Relaxed structures: GaAs/GaAs0.125P0.875 on AlP(001)

Each layer is strained to the substrate's lattice, and an alloy is one quasirandom cell.

A superlattice of the two layers (As28Ga48P20), relaxed in r2SCAN:
96
Lattice="7.7258 0 0 0 7.7258 0 0 0 33.8209" pbc="T T T"
Ga 3.876 3.905 0.742
Ga 7.712 3.866 0.702
Ga 3.863 7.682 0.724
Ga 7.725 7.723 0.685
As 1.921 3.872 2.16
As 5.805 3.872 2.184
As 1.921 7.717 2.158
As 5.804 7.717 2.161
Ga 1.93 1.932 3.603
Ga 5.795 1.927 3.611
Ga 1.919 5.795 3.62
Ga 5.806 5.8 3.629
As 0.002 1.93 5.063
As 3.861 1.93 5.059
As 0.002 5.797 5.084
As 3.86 5.797 5.063
Ga 0.001 0.005 6.524
Ga 3.861 0.002 6.516
Ga 0 3.859 6.522
Ga 3.862 3.863 6.514
As 1.933 0.002 7.97
As 5.792 0.002 7.97
As 1.933 3.862 7.97
As 5.792 3.862 7.97
Ga 1.932 1.931 9.421
Ga 5.793 1.932 9.423
Ga 1.932 5.796 9.419
Ga 5.794 5.795 9.421
As 0.001 1.93 10.872
As 3.861 1.93 10.871
As 0.001 5.797 10.872
As 3.861 5.797 10.872
Ga 0 0.001 12.329
Ga 3.863 0.002 12.326
Ga 0.005 3.863 12.32
Ga 3.857 3.862 12.317
As 1.933 0.003 13.782
As 5.792 0.003 13.78
As 1.933 3.861 13.778
As 5.792 3.861 13.755
Ga 1.932 1.932 15.237
Ga 5.794 1.945 15.22
Ga 1.937 5.794 15.229
Ga 5.788 5.782 15.211
As 3.872 1.943 16.682
As 7.717 1.943 16.679
As 3.872 5.783 16.679
As 7.717 5.783 16.655
Ga 3.909 0 18.113
Ga 7.724 3.877 18.139
Ga 7.681 7.713 18.095
Ga 3.865 3.864 18.157
P 1.922 3.874 19.502
P 5.804 3.873 19.503
As 1.923 7.716 19.495
P 5.804 7.716 19.501
Ga 5.838 1.932 20.838
Ga 1.886 1.973 20.874
Ga 1.929 5.754 20.915
Ga 5.798 5.793 20.88
As 3.871 1.936 22.248
P 7.718 1.937 22.252
P 3.871 5.787 22.252
P 7.719 5.788 22.253
Ga 3.87 3.903 23.649
Ga 7.719 3.864 23.613
Ga 0 7.724 23.606
Ga 3.863 7.684 23.641
P 1.925 3.869 24.977
P 5.802 3.869 24.977
P 1.924 7.719 24.978
P 5.802 7.719 24.978
Ga 1.932 1.931 26.329
Ga 5.795 1.938 26.32
Ga 1.925 5.794 26.337
Ga 5.802 5.787 26.329
P 3.87 1.939 27.68
P 7.72 1.938 27.681
P 3.87 5.787 27.681
P 7.72 5.786 27.68
Ga 3.905 0 29.017
Ga 7.724 3.87 29.045
Ga 7.686 7.718 29.009
Ga 3.865 3.862 29.054
P 1.925 3.872 30.408
P 5.801 3.87 30.406
As 1.927 7.717 30.411
P 5.802 7.717 30.406
Ga 5.838 1.933 31.742
Ga 1.886 1.976 31.783
Ga 1.931 5.751 31.823
Ga 5.796 5.791 31.781
As 3.873 1.939 33.16
P 7.715 1.94 33.16
P 3.873 5.785 33.16
P 7.716 5.786 33.158
